Relaxed structures: amorphous SiO2/HfO2 with an oxide layer of 75% Li and 25% Ag

Each slab has the added oxide between SiO2 below and HfO2 above. Learned potentials melted, quenched and relaxed it. DFT then relaxed only its middle, for up to 12 steps.

A slab (Ag2Hf24Li6O100Si24), relaxed in r2SCAN:
156
Lattice="10.5 0 0 0 10.5 0 0 0 27" pbc="T T F"
O 3.835 1.949 5.058
O 5.42 7.312 5.057
O 4.566 9.791 5.14
O 7.179 9.641 5.218
O 4.214 4.76 5.305
O 2.009 0.063 5.492
O 0.617 8.298 5.548
O 9.753 10.49 5.55
O 2.869 7.014 5.596
Si 5.799 8.831 5.623
Si 3.579 0.453 5.701
O 0.619 5.64 5.684
Si 4.319 6.324 5.8
O 7.817 1.751 5.907
Si 3.627 3.347 5.904
Si 8.202 0.136 6.03
Si 0.658 9.84 6.046
O 2.006 3.444 6.082
Si 1.352 7.005 6.144
O 9.778 3.491 6.192
Si 0.667 4.243 6.514
Si 8.435 2.931 6.892
O 5.976 8.555 7.216
O 3.978 0.544 7.279
O 4.425 3.103 7.3
O 7.401 4.099 7.415
O 4.625 6.351 7.403
O 8.092 10.269 7.625
O 0.725 9.852 7.655
O 1.272 7.04 7.778
Si 4.677 1.736 8.138
O 0.771 4.534 8.113
Si 5.634 7.336 8.229
O 8.822 2.155 8.259
O 6.238 1.427 8.462
Si 7.788 0.97 8.673
O 6.863 6.361 8.679
Si 7.019 4.773 8.845
Si 1.594 5.756 8.808
O 2.978 9.292 8.928
O 3.042 5.05 9.012
Si 1.487 9.931 9.053
O 5.593 4.269 9.317
O 1.589 0.95 9.548
O 3.957 2.367 9.513
O 4.919 7.649 9.617
Si 4.072 4.013 9.726
O 8.097 4.374 9.976
Si 3.967 8.835 10.123
O 0.709 9 10.138
O 7.609 0.437 10.234
O 1.179 6.356 10.283
O 5.008 10.013 10.452
O 1.536 3.311 10.935
Si 1.651 1.738 10.98
Si 1.372 7.821 11.053
O 4.1 4.514 11.295
O 2.967 8.195 11.25
Si 6.383 10.423 11.274
Li 0.392 4.71 11.45
Si 8.186 4.266 11.604
O 0.338 1.068 11.745
O 2.962 1.241 11.843
O 8.816 2.807 11.991
O 9.123 5.488 12.07
O 5.707 1.128 12.195
O 6.665 4.24 12.182
O 6.936 9.27 12.226
Li 2.456 4.213 12.272
O 0.576 7.896 12.43
Li 10.401 9.742 12.503
Si 5.113 4.336 12.575
Si 9.804 1.794 12.791
Si 4.213 1.436 12.851
Ag 6.037 7.443 12.967
O 1.134 5.085 13.207
O 4.402 3.029 13.26
O 9.281 0.509 13.647
O 4.939 5.57 13.609
Hf 10.114 6.491 13.648
Li 7.997 9.527 13.79
O 0.149 2.615 13.884
O 3.93 0.572 14.174
O 8.76 7.82 14.296
Ag 6.457 1.107 14.679
O 9.334 4.994 14.696
Hf 0.946 4.183 15.024
O 8.216 2.127 15.573
O 6.161 3.521 15.6
O 2.905 4.455 15.633
O 0.915 6.268 15.572
Hf 10.129 1.435 15.7
Hf 4.854 5.101 15.671
O 6.874 9.428 15.731
O 1.756 2.231 15.777
O 1.002 10.141 15.761
Hf 2.947 0.319 15.974
Hf 8.157 4.104 16.01
O 6.861 5.982 15.983
Hf 7.87 7.756 16.128
O 10.119 3.409 16.53
O 4.103 6.633 16.696
O 4.061 9.445 16.742
O 4.374 1.641 16.781
Hf 2.188 6.33 17.108
O 9.467 8.192 17.161
Hf 2.818 2.911 17.422
O 9.782 0.735 17.5
Hf 5.989 2.697 17.519
Hf 5.844 9.727 17.487
O 4.548 4.098 17.607
Hf 0.301 9.505 17.601
O 7.483 4.067 17.928
Li 5.595 6.533 17.913
O 6.823 0.912 18.025
O 2.159 0.977 17.98
O 1.866 4.564 18.045
O 6.778 8.025 17.952
O 1.773 8.057 17.981
Li 9.73 2.559 18.307
O 0.555 2.693 19.671
O 5.801 2.709 19.669
O 0.559 6.196 19.672
O 5.804 6.199 19.67
O 0.552 9.702 19.665
O 5.803 9.696 19.662
O 3.08 2.703 19.869
O 8.329 2.702 19.864
O 3.082 6.2 19.865
O 8.334 6.197 19.859
O 3.079 9.701 19.858
O 8.326 9.698 19.869
Hf 1.967 7.951 20.149
Hf 1.964 0.95 20.151
Hf 7.217 0.951 20.151
Hf 1.967 4.451 20.157
Hf 7.213 4.451 20.154
Hf 7.216 7.946 20.151
Hf 4.55 9.7 21.246
Hf 4.55 2.702 21.255
Hf 9.801 2.698 21.253
Hf 4.552 6.201 21.255
Hf 9.8 6.197 21.252
Hf 9.803 9.697 21.25
O 0.594 0.946 21.625
O 5.843 0.952 21.618
O 0.593 4.446 21.627
O 5.844 4.454 21.629
O 0.594 7.953 21.619
O 5.844 7.951 21.622
O 3.403 0.949 21.677
O 8.654 0.951 21.678
O 3.403 4.454 21.686
O 8.652 4.451 21.681
O 8.654 7.944 21.678
O 3.403 7.954 21.676

A slab (Ag2Hf24Li6O100Si24), relaxed in r2SCAN:
156
Lattice="10.5 0 0 0 10.5 0 0 0 28" pbc="T T F"
O 3.696 0.195 5.411
O 1.957 2.213 5.449
O 0.95 10.071 5.498
O 6.264 9.827 5.611
O 7.103 7.134 5.784
O 8.821 9.131 5.794
Si 2.177 0.62 5.871
O 6.562 4.452 5.879
O 9.173 5.46 5.875
O 1.336 4.87 5.965
O 0.394 7.495 6.126
O 3.919 3.954 6.223
Si 7.304 8.705 6.239
Si 5.102 0.3 6.267
Si 2.313 3.588 6.315
Si 7.601 5.665 6.321
Si 10.387 9.056 6.282
O 5.554 1.892 6.387
Si 0.138 5.901 6.476
Si 5.445 3.518 6.681
O 2.238 0.575 7.479
O 10.259 9.547 7.825
O 4.855 10.169 7.752
O 2.057 3.175 7.862
O 7.612 5.646 7.944
O 6.982 8.707 7.853
O 0.058 5.784 8.09
O 5.776 3.847 8.271
Si 1.889 1.726 8.547
Si 5.565 8.991 8.617
O 4.657 7.613 8.657
O 0.335 1.472 8.943
Si 6.919 4.729 9.075
O 2.143 7.001 9.126
Si 10.296 10.442 9.153
Si 0.897 6.003 9.454
O 2.999 1.521 9.662
Si 3.633 6.976 9.778
O 8.849 0.152 9.906
O 7.957 3.797 9.88
O 1.431 4.613 10.112
O 5.832 9.554 10.091
O 6.327 5.783 10.153
O 3.824 5.448 10.307
O 0.784 9.774 10.277
O 10.497 6.716 10.614
Si 3.266 1.658 11.233
Si 2.684 4.66 11.196
O 3.715 7.825 11.162
Si 8.641 0.588 11.454
Si 8.329 3.7 11.458
Si 5.699 10.267 11.525
O 4.705 1.01 11.553
O 3.311 3.216 11.578
Si 6.762 5.969 11.681
O 8.157 6.756 11.71
O 8.611 2.176 11.761
O 9.608 4.577 11.865
Si 9.676 6.214 11.9
Si 0.984 10.166 11.864
O 7.218 0.102 12.033
O 2.03 0.923 11.966
O 9.937 0.158 12.335
O 7.058 4.427 12.276
O 2.212 5.355 12.551
O 5.67 6.649 12.628
Si 4.452 7.779 12.633
O 5.164 9.249 12.619
O 1.406 9.093 12.918
Li 1.748 7.17 13.118
O 10.282 6.694 13.299
Ag 1.193 3.799 13.69
Li 9.52 1.868 13.932
O 3.53 7.532 13.869
O 8.321 8.289 14.227
Li 2.779 9.316 14.256
Li 10.233 9.836 14.323
O 8.055 2.905 14.498
Li 6.742 7.175 14.613
O 5.049 3.494 14.739
O 8.19 5.909 14.671
Si 9.401 7.075 14.717
O 0.572 2.159 14.822
Hf 6.841 4.364 14.767
Li 3.53 4.901 14.826
O 5.633 8.604 15.096
Hf 7.281 9.716 15.141
O 8.858 0.5 15.25
O 10.469 8.311 15.287
O 5.746 6.008 15.987
O 6.222 0.956 16.079
O 10.145 6.147 16.142
O 2.755 8.903 16.096
O 2.851 3.68 16.216
O 3 1.149 16.251
O 2.808 6.319 16.293
Hf 8.223 2.042 16.407
Hf 4.552 2.463 16.45
Hf 4.426 7.691 16.365
Hf 1.259 2.451 16.648
O 6.936 3.68 16.714
Hf 1.205 7.629 16.677
O 9.696 3.214 16.998
O 7.479 9.152 16.994
Hf 9.971 5.081 17.818
Hf 6.233 5.258 17.846
O 4.634 9.145 17.8
Hf 2.767 10.283 17.792
O 4.648 3.899 17.934
Hf 2.892 5.013 17.867
O 1.18 9.049 18.035
Ag 9.461 9.421 17.994
Hf 6.225 10.437 17.961
O 1.216 3.949 18.085
O 1.296 1.198 18.238
O 4.629 1.217 18.285
O 7.863 1.233 18.256
O 8.109 5.976 18.257
O 1.107 6.376 18.333
O 4.604 6.496 18.284
O 2.86 5.227 19.977
O 6.361 5.226 19.973
O 9.857 5.225 19.975
O 2.852 10.476 19.977
O 6.357 10.476 19.977
O 9.855 10.475 19.978
O 2.861 2.503 20.177
O 6.362 2.505 20.174
O 9.86 2.504 20.175
O 2.86 7.755 20.171
O 6.358 7.754 20.168
O 9.86 7.753 20.171
Hf 1.109 1.392 20.462
Hf 4.612 1.393 20.461
Hf 8.11 1.391 20.463
Hf 1.11 6.643 20.458
Hf 4.609 6.642 20.456
Hf 8.109 6.642 20.456
Hf 2.861 3.978 21.563
Hf 6.362 3.981 21.561
Hf 9.86 3.978 21.563
Hf 2.858 9.229 21.561
Hf 6.358 9.226 21.56
Hf 9.858 9.228 21.561
O 1.107 0.023 21.935
O 4.606 0.024 21.933
O 8.108 0.024 21.938
O 1.111 5.273 21.931
O 4.612 5.274 21.93
O 8.109 5.277 21.934
O 1.109 2.831 21.991
O 4.613 2.834 21.987
O 8.111 2.835 21.988
O 1.109 8.082 21.983
O 4.609 8.082 21.984
O 8.107 8.083 21.98

A slab (Ag2Hf24Li6O100Si24), relaxed in r2SCAN:
156
Lattice="10.5 0 0 0 10.5 0 0 0 28" pbc="T T F"
O 6.327 1.685 5.439
O 8.274 3.358 5.358
O 5.627 4.313 5.673
O 10.084 5.055 5.767
O 4.597 10.316 5.799
O 1.891 0.118 5.898
Si 6.782 3.162 5.93
O 0.167 2.249 6.072
Si 9.652 3.538 6.214
O 1.067 7.062 6.22
O 9.02 7.674 6.239
O 9.786 10.264 6.199
O 7.184 9.766 6.302
Si 5.993 0.391 6.367
O 3.271 8.268 6.439
O 3.303 5.57 6.515
Si 3.222 9.884 6.52
Si 0.534 0.724 6.602
Si 10.114 6.482 6.577
Si 8.67 9.215 6.73
Si 4.653 4.762 6.939
Si 2.508 6.942 6.932
O 6.888 3.154 7.558
O 4.352 3.371 7.776
O 9.363 3.619 7.797
O 5.704 0.952 7.891
O 5.41 5.811 7.905
O 3.261 10.345 8.072
O 0.81 0.624 8.231
O 9.987 6.098 8.169
Si 5.638 2.513 8.364
O 8.748 9.251 8.351
O 2.224 7.022 8.524
Si 9.175 4.836 8.836
O 6.569 7.898 8.849
Si 2.168 0.381 9.121
O 7.698 5.417 9.1
Si 6.348 6.304 9.105
Si 7.784 8.764 9.581
O 2.709 1.78 9.773
O 5.804 2.686 9.949
Li 9.89 6.909 9.944
Si 2.123 7.815 9.981
O 1.97 9.49 10.02
O 9.706 4.625 10.319
O 7.194 10.071 10.328
O 3.116 4.622 10.495
O 5.6 5.844 10.474
O 3.522 7.356 10.704
O 8.56 7.882 10.655
O 0.943 7.125 10.787
Si 2.794 3.014 10.864
Si 4.089 5.883 11.042
Li 0.747 5.251 11.257
Li 8.243 4.144 11.436
Si 5.545 2.417 11.533
O 1.367 2.93 11.575
O 3.99 2.687 11.883
Si 6.88 10.245 11.907
O 5.753 0.899 11.952
Ag 10.111 8.459 12.237
O 6.49 3.375 12.417
O 8.261 0.262 12.638
O 4.242 5.777 12.644
O 6.157 9.028 12.632
O 9.751 2.424 12.972
Si 0.752 3.053 13.081
O 0.641 4.662 13.211
Ag 7.614 7.678 13.245
Li 4.576 9.032 13.549
Si 8.859 1.294 13.747
O 1.042 7.795 13.9
Si 4.978 5.939 14.075
O 1.683 2.294 14.159
O 6.504 5.385 14.186
O 8.869 6.443 14.334
Hf 6.174 3.248 14.479
O 7.676 2.015 14.551
Hf 0.332 6.033 14.647
O 4.687 7.356 14.749
O 9.801 0.531 14.815
O 4.733 1.984 14.793
O 2.952 9.946 14.777
O 4.365 4.666 14.954
Hf 2.991 1.385 15.36
Hf 1.562 8.774 15.538
O 2.051 5.676 15.571
O 9.882 4.774 16.028
Hf 8.02 5.695 15.985
Si 3.26 4.853 16.154
O 6.93 3.961 16.349
Si 10.044 0.794 16.439
O 0.023 7.59 16.361
O 2.919 3.333 16.613
O 0.868 10.345 16.643
O 6.049 9.498 16.723
Hf 5.012 7.878 16.775
O 10.33 2.299 16.906
O 6.624 6.794 16.925
O 2.87 8.073 16.923
O 8.82 0.112 17.247
O 3.197 0.871 17.407
O 3.949 5.702 17.359
Hf 10.217 4.096 17.949
O 6.494 1.417 18.012
O 8.816 5.849 18.003
Hf 7.201 10.097 18.139
Hf 6.689 3.265 18.214
Li 2.238 9.94 18.172
Hf 10.095 7.413 18.288
Hf 3.081 2.483 18.427
O 1.036 5.839 18.361
Hf 2.793 6.878 18.629
Li 7.102 6.81 18.822
O 4.69 7.925 18.82
O 1.345 3.211 18.914
O 8.527 3.341 18.879
O 4.795 3.368 18.9
O 1.362 8.372 18.932
O 8.328 8.448 18.869
O 3.107 4.769 20.522
O 6.608 4.773 20.523
O 10.099 4.774 20.524
O 3.106 10.018 20.517
O 6.608 10.022 20.518
O 10.098 10.022 20.518
O 3.11 2.243 20.712
O 6.612 2.245 20.718
O 10.109 2.246 20.716
O 3.109 7.492 20.714
O 6.609 7.494 20.718
O 10.108 7.495 20.716
Hf 1.36 3.358 21.004
Hf 4.86 3.358 21.004
Hf 8.359 3.363 21.007
Hf 1.36 8.606 21
Hf 4.861 8.607 21.001
Hf 8.359 8.612 21.004
Hf 3.11 0.771 22.1
Hf 6.61 0.772 22.104
Hf 10.108 0.773 22.102
Hf 3.109 6.021 22.104
Hf 6.61 6.022 22.108
Hf 10.108 6.024 22.107
O 1.361 1.918 22.529
O 4.859 1.917 22.53
O 8.361 1.92 22.53
O 1.358 4.728 22.475
O 4.859 4.727 22.477
O 8.357 4.729 22.485
O 1.36 7.169 22.53
O 4.859 7.169 22.531
O 8.361 7.171 22.532
O 1.357 9.977 22.47
O 4.859 9.976 22.472
O 8.357 9.978 22.48

A slab (Ag2Hf24Li6O100Si24), relaxed in r2SCAN:
156
Lattice="10.5 0 0 0 10.5 0 0 0 28" pbc="T T F"
O 10.432 10.447 5.219
O 2.629 0.649 5.319
O 0.204 5.222 5.317
O 7.85 9.579 5.342
O 2.8 4.302 5.436
O 0.784 2.546 5.497
O 5.471 4.987 5.548
O 8.093 5.905 5.508
O 6.049 7.687 5.701
O 9.876 7.841 5.67
O 5.212 10.276 5.715
Si 1.084 0.961 5.8
Si 1.238 4.073 5.898
Si 9.383 9.387 5.912
O 4.524 2.376 6.032
Si 6.55 6.152 6.015
Si 9.622 6.257 6.017
Si 4.257 4.004 6.131
Si 6.425 9.243 6.099
Si 4.026 0.804 6.188
O 1.032 0.646 7.388
O 1.184 4.244 7.51
O 9.28 9.691 7.517
O 6.723 6.075 7.609
O 9.85 6.064 7.636
O 3.598 0.367 7.721
O 4.113 4.438 7.689
O 6.734 9.429 7.702
Si 2.177 0.593 8.51
Si 0.467 5.274 8.53
Si 8.024 10.09 8.465
O 7.815 1.216 8.556
O 5.628 2.714 8.835
Si 4.655 3.963 9.131
Si 6.348 6.383 9.125
O 1.718 6.109 9.168
O 2.656 1.762 9.488
O 5.357 7.649 9.478
O 1.76 9.878 9.544
Si 6.846 1.999 9.668
O 10.168 4.521 9.695
O 5.547 5.138 9.759
O 8.15 9.319 9.839
Li 4.158 0.493 10.05
O 7.689 6.48 9.996
O 3.66 3.74 10.378
O 5.998 0.842 10.494
O 7.623 2.898 10.733
Si 1.855 6.546 10.733
O 0.857 7.798 10.844
Si 1.094 9.374 10.945
Si 4.859 7.748 11.034
O 1.096 2.736 11.062
Si 2.729 2.587 11.159
Si 0.224 4.096 11.157
O 3.391 7.006 11.161
O 10.132 10.013 11.323
Si 8.685 9.278 11.352
O 4.915 9.322 11.503
O 1.195 5.354 11.623
Si 7.579 6.619 11.618
O 3.416 1.148 11.739
Si 6.002 0.013 11.902
O 8.655 7.787 11.929
O 6.001 7.03 11.952
O 9.557 3.587 12.096
Li 4.484 4.442 12.104
O 2.047 9.556 12.216
O 7.528 10.047 12.175
Si 7.822 3.636 12.282
O 7.915 5.295 12.391
O 2.91 3.438 12.643
O 6.093 3.627 12.612
Li 10.44 1.882 12.736
Si 2.687 0.322 13.008
O 5.685 0.795 13.255
O 1.56 1.323 13.523
O 8.016 2.73 13.697
Hf 5.936 2.515 14.243
O 9.281 0.216 14.264
O 3.48 10.266 14.293
Hf 2.259 3.098 14.531
O 9.106 7.603 14.591
Ag 7.129 9.709 14.673
O 0.137 3.079 14.751
O 4.233 3.029 15.01
Hf 9.153 1.914 15.335
Li 0.183 4.849 15.391
Hf 10.062 9.15 15.393
O 2.086 4.993 15.524
O 1.508 8.634 15.717
O 7.085 1.898 15.929
O 2.201 1.608 16.141
O 6.895 5.206 16.051
Hf 8.155 6.846 16.175
O 6.545 8.214 16.213
Hf 2.878 10.139 16.222
O 10.115 0.482 16.579
Hf 2.556 6.752 16.577
O 9.679 5.601 16.721
O 3.807 8.44 16.878
O 9.176 8.435 16.976
Li 3.307 4.062 17.05
O 4.716 0.378 17.191
O 4.207 5.818 17.179
O 9.739 2.889 17.358
Hf 5.558 9.062 17.61
Hf 0.859 1.687 17.687
Hf 5.899 4.981 17.735
Hf 6.33 1.853 17.803
O 4.883 3.18 17.752
Li 3.568 1.78 18.091
O 1.975 10.492 18.198
O 2.109 3.148 18.268
Hf 9.197 4.574 18.285
O 1.739 6.702 18.255
O 7.094 10.451 18.256
O 7.402 3.443 18.39
O 7.64 6.314 18.353
Ag 9.718 9.752 18.599
O 5.787 8.552 19.61
O 0.303 4.864 19.71
O 5.75 5.354 19.833
O 0.537 1.496 19.864
O 5.902 1.588 20.016
O 3.168 5.092 20.018
O 0.614 8.525 19.992
O 3.09 8.554 19.959
O 3.107 1.436 20.104
Hf 2.267 3.3 20.246
O 8.362 4.793 20.308
Hf 2.061 6.754 20.264
Hf 7.094 10.249 20.252
Hf 1.979 10.251 20.329
Hf 7.303 6.619 20.435
O 8.338 8.645 20.479
O 8.413 1.16 20.904
Hf 7.215 3.098 21.394
Hf 4.577 8.527 21.373
Hf 9.941 4.978 21.492
Hf 4.697 5.228 21.527
Hf 9.999 8.32 21.53
Hf 4.629 1.341 21.626
Hf 10.174 1.641 21.625
O 3.853 3.305 21.696
O 0.938 3.304 21.771
O 0.747 6.73 21.834
O 5.926 7.057 21.809
O 5.872 10.064 21.822
O 3.434 6.845 21.863
O 3.323 10.187 21.935
O 8.807 6.67 21.953
O 0.346 10.215 21.978
O 9.025 3.25 22.334
O 6.385 4.583 22.313
O 6.155 2.031 22.634

A slab (Ag2Hf24Li6O100Si24), relaxed in r2SCAN:
156
Lattice="10.5 0 0 0 10.5 0 0 0 28" pbc="T T F"
O 8.019 7.15 5.357
O 6.321 9.27 5.462
O 5.318 6.712 5.609
O 4.869 4.063 5.75
O 8.17 0.663 5.812
Si 6.573 7.713 5.935
O 5.598 1.404 5.984
O 0.346 6.641 6.004
Si 6.651 0.181 6.249
O 3.066 2.214 6.162
Si 4.449 5.534 6.349
O 2.818 5.676 6.255
O 0.367 1.914 6.4
Si 9.285 6.987 6.395
Si 4.62 2.615 6.482
O 8.524 3.012 6.581
Si 9.27 1.555 6.677
O 1.88 10.378 6.727
Si 1.857 1.486 6.959
Si 1.638 6.504 7.006
O 9.398 8.479 7.048
O 8.886 5.684 7.278
O 2.342 7.92 7.326
O 6.735 7.722 7.555
Si 8.494 4.187 7.694
O 6.513 10.289 7.847
O 4.791 5.529 7.945
O 9.37 0.597 8.001
Si 1.972 9.331 7.961
O 4.869 2.918 8.084
Si 9.541 9.507 8.304
O 7.057 4.287 8.394
O 2.27 1.735 8.547
O 1.124 5.967 8.473
O 9.59 3.572 8.722
Si 5.484 4.293 8.739
Si 6.81 8.898 8.665
O 0.569 9.319 8.797
O 3.149 9.835 8.953
Si 0.228 4.792 9.315
O 8.325 9.025 9.283
Si 2.9 0.761 9.716
O 5.756 8.825 9.88
O 1.331 3.98 10.172
O 4.426 0.807 10.343
O 5.2 4.433 10.298
O 10.027 5.792 10.409
Ag 5.505 6.595 10.53
Si 4.984 9.875 10.936
O 1.91 0.738 11.022
O 1.663 7.277 11.296
O 3.816 8.878 11.418
Si 0.322 6.417 11.703
Si 1.043 3.651 11.755
Li 4.305 3.79 11.819
O 10.325 2.712 11.975
O 6.127 10.274 11.997
O 2.465 2.932 12.249
Si 2.927 7.777 12.202
Si 2.243 1.323 12.52
O 3.994 6.536 12.454
O 0.93 5.11 12.559
O 9.785 7.227 12.585
O 3.565 0.522 13.007
Ag 8.713 2.023 13.039
Si 6.587 10.133 13.535
O 2.451 8.303 13.611
O 4.419 4.276 13.724
O 7.513 8.852 13.734
O 1.346 1.234 13.863
Si 4.489 5.898 13.893
O 7.193 1.004 14.168
Hf 9.388 8.229 14.262
O 10.159 9.969 14.395
O 5.881 6.382 14.472
O 5.287 9.921 14.521
Si 3.859 0.245 14.597
Li 1.189 5.46 14.655
Si 0.364 0.74 15.035
O 3.243 6.075 14.987
O 3.778 1.748 15.192
O 0.497 7.25 15.153
Li 6.704 7.83 15.208
O 9.863 1.951 15.434
Li 6.839 5.055 15.634
Hf 2.507 7.874 15.613
O 2.94 9.858 15.568
O 6.069 3.17 15.669
Hf 4.179 3.652 15.654
O 8.568 7.829 16.061
Hf 6.712 1.388 16.172
O 0.835 0.382 16.636
O 1.013 5.206 16.609
O 8.565 5.294 16.689
O 8.174 0.038 16.833
O 4.939 5.038 16.924
O 5.131 0.571 16.991
Li 2.975 1.186 16.994
Hf 10.069 6.713 17.006
O 4.109 7.978 17.208
Hf 9.592 1.532 17.391
O 2.934 3.15 17.412
O 1.496 7.905 17.375
O 7.809 2.536 17.56
Hf 1.492 4.308 18.232
Hf 4.933 6.402 18.227
O 10.31 3.102 18.297
O 6.37 8.078 18.25
Hf 8.052 9.176 18.346
Hf 4.865 9.631 18.295
Hf 8.387 4.345 18.359
O 9.826 8.24 18.422
Hf 1.083 9.508 18.372
Li 4.387 3.652 18.698
O 2.964 10.38 18.747
O 9.983 0.217 18.89
O 6.654 5.383 18.904
O 3.142 5.532 18.896
O 10.075 5.548 18.852
O 6.604 0.042 18.972
O 1.311 4.163 20.512
O 4.807 4.164 20.515
O 8.316 4.166 20.514
O 1.307 9.414 20.507
O 4.816 9.415 20.508
O 8.311 9.416 20.507
O 1.315 1.442 20.695
O 4.81 1.443 20.7
O 8.312 1.442 20.7
O 1.312 6.688 20.705
O 4.811 6.69 20.702
O 8.31 6.691 20.703
Hf 3.061 0.324 20.986
Hf 6.561 0.325 20.988
Hf 10.063 0.323 20.987
Hf 3.061 5.571 20.997
Hf 6.56 5.574 20.994
Hf 10.061 5.572 20.997
Hf 1.314 2.907 22.093
Hf 4.811 2.907 22.095
Hf 8.314 2.907 22.093
Hf 1.311 8.158 22.092
Hf 4.812 8.159 22.091
Hf 8.311 8.162 22.092
O 3.061 1.754 22.52
O 6.561 1.76 22.516
O 10.065 1.758 22.514
O 3.057 4.198 22.471
O 6.562 4.201 22.465
O 10.066 4.2 22.471
O 3.064 7.008 22.523
O 6.56 7.011 22.52
O 10.059 7.01 22.52
O 3.059 9.448 22.454
O 6.563 9.454 22.463
O 10.06 9.452 22.462

A slab (Ag2Hf24Li6O100Si24), relaxed in r2SCAN:
156
Lattice="10.5 0 0 0 10.5 0 0 0 28" pbc="T T F"
O 5.676 0.878 5.214
O 5.989 3.707 5.346
O 4.788 8.552 5.43
O 7.83 5.786 5.621
O 5.156 6.067 5.976
Si 5.198 10.013 6.033
Si 5.959 2.256 6.096
Si 6.423 5.077 6.122
O -0.001 6.681 6.069
O 2.629 6.923 6.108
Si 4.192 7.309 6.336
O 2.158 2.069 6.49
O 1.403 4.589 6.485
Si 8.938 6.659 6.476
O 8.448 8.192 6.469
O 8.978 0.225 6.704
O 7.445 2.252 6.719
O 3.774 10.405 6.702
Si 1.363 6.176 6.809
O 10.113 2.678 7.012
O 6.44 9.789 7.054
O 4.737 2.256 7.196
Si 1.163 3.161 7.172
Si 3.377 1.341 7.286
Si 8.837 1.728 7.316
Si 8.029 9.513 7.262
O 6.666 4.734 7.716
O 4.245 7.67 7.933
O 8.926 6.031 7.987
O 1.363 6.406 8.436
O 6.693 7.176 8.557
O 1.645 3.34 8.727
Si 7.486 5.762 8.67
O 2.813 1.052 8.783
O 8.643 1.626 8.924
O 8.263 9.516 8.872
Si 5.213 7.354 9.174
O 4.103 6.011 9.642
Si 2.417 2.334 9.743
Si 2.392 6.556 9.716
Si 8.508 0.289 9.84
O 7.792 5.311 10.154
O 2.208 8.009 10.242
O 3.672 3.182 10.309
O 5.263 8.324 10.383
O 2.285 5.343 10.846
O 9.798 0.154 10.872
Li 0.953 9.135 10.9
O 1.513 1.789 10.967
Si 3.917 4.68 10.96
O 5.557 4.613 11.128
O 7.494 0.386 11.169
Si 6.997 5.225 11.582
Li 6.414 8.253 11.742
Ag 3.446 8.525 12.076
Si 8.813 0.391 12.239
Li 6.795 2.408 12.302
O 7.77 4.043 12.382
O 6.946 6.577 12.38
Li 1.465 5.141 12.528
Si 1.323 2.042 12.568
O 3.679 4.53 12.673
O 1.187 8.741 12.71
O 0.48 3.423 12.801
O 8.56 1.74 13.096
O 2.796 2.157 13.192
O 5.385 8.669 13.238
O 9.18 9.663 13.229
O 0.617 0.779 13.3
Si 0.33 9.662 13.634
Si 3.829 3.282 13.688
O 5.29 2.416 13.797
Hf 9.198 3.777 13.78
Li 6.195 7.041 13.927
O 9.723 5.707 14.254
Si 5.063 9.438 14.56
O 4.02 0.218 14.743
O 6.369 0.048 14.871
Si 5.256 1.284 15.008
Ag 8.819 1.052 15.25
O 3.543 3.719 15.191
O 7.716 4.584 15.21
O 0.378 9.382 15.237
O 10.081 3.07 15.534
Si 8.647 5.896 15.468
O 4.623 8.342 15.683
O 7.917 7.355 15.752
O 5.278 1.972 16.471
Li 6.917 3.568 16.672
O 9.462 5.487 16.903
Hf 0.421 3.827 17.113
O 5.494 4.742 17.148
O 2.204 5.023 17.114
O 2.329 10.32 17.13
O 9.059 10.382 17.083
Hf 3.825 3.601 17.152
Hf 7.65 8.816 17.237
Hf 0.491 9.313 17.189
O 1.993 2.518 17.368
Hf 3.827 8.919 17.424
O 5.787 9.776 17.425
O 1.855 7.886 17.678
O 9.531 8.075 18.016
O 7.334 2.108 18.25
O 7.144 7.325 18.424
O 10.136 2.694 18.487
O 4.187 7.29 18.494
Hf 5.766 0.956 18.586
Hf 2.345 1.079 18.695
Hf 9.004 1.121 18.737
O 4.114 2.178 18.72
Hf 5.706 5.895 18.694
Hf 2.317 6.203 18.673
Hf 9.028 6.252 18.734
O 0.466 10.467 19.032
O 0.416 5.333 19.103
O 3.866 4.869 19.191
O 7.498 4.962 19.217
O 3.892 10.166 19.166
O 7.486 10.17 19.221
O 2.183 0.913 20.823
O 5.683 0.917 20.824
O 9.176 0.918 20.824
O 2.184 6.163 20.822
O 5.682 6.166 20.822
O 9.175 6.167 20.823
O 2.188 3.637 21.014
O 5.688 3.64 21.02
O 9.187 3.642 21.02
O 2.189 8.888 21.016
O 5.689 8.891 21.02
O 9.187 8.892 21.02
Hf 0.438 4.754 21.307
Hf 3.938 4.755 21.307
Hf 7.436 4.757 21.309
Hf 0.438 10.004 21.307
Hf 3.939 10.005 21.308
Hf 7.437 10.008 21.311
Hf 2.188 2.168 22.407
Hf 5.688 2.17 22.41
Hf 9.187 2.171 22.409
Hf 2.188 7.417 22.405
Hf 5.688 7.418 22.409
Hf 9.187 7.421 22.408
O 0.434 0.875 22.777
O 3.938 0.875 22.779
O 7.433 0.878 22.784
O 0.44 3.316 22.833
O 3.936 3.316 22.834
O 7.439 3.32 22.835
O 0.434 6.125 22.775
O 3.937 6.124 22.778
O 7.433 6.127 22.782
O 0.44 8.566 22.833
O 3.937 8.566 22.834
O 7.439 8.569 22.836
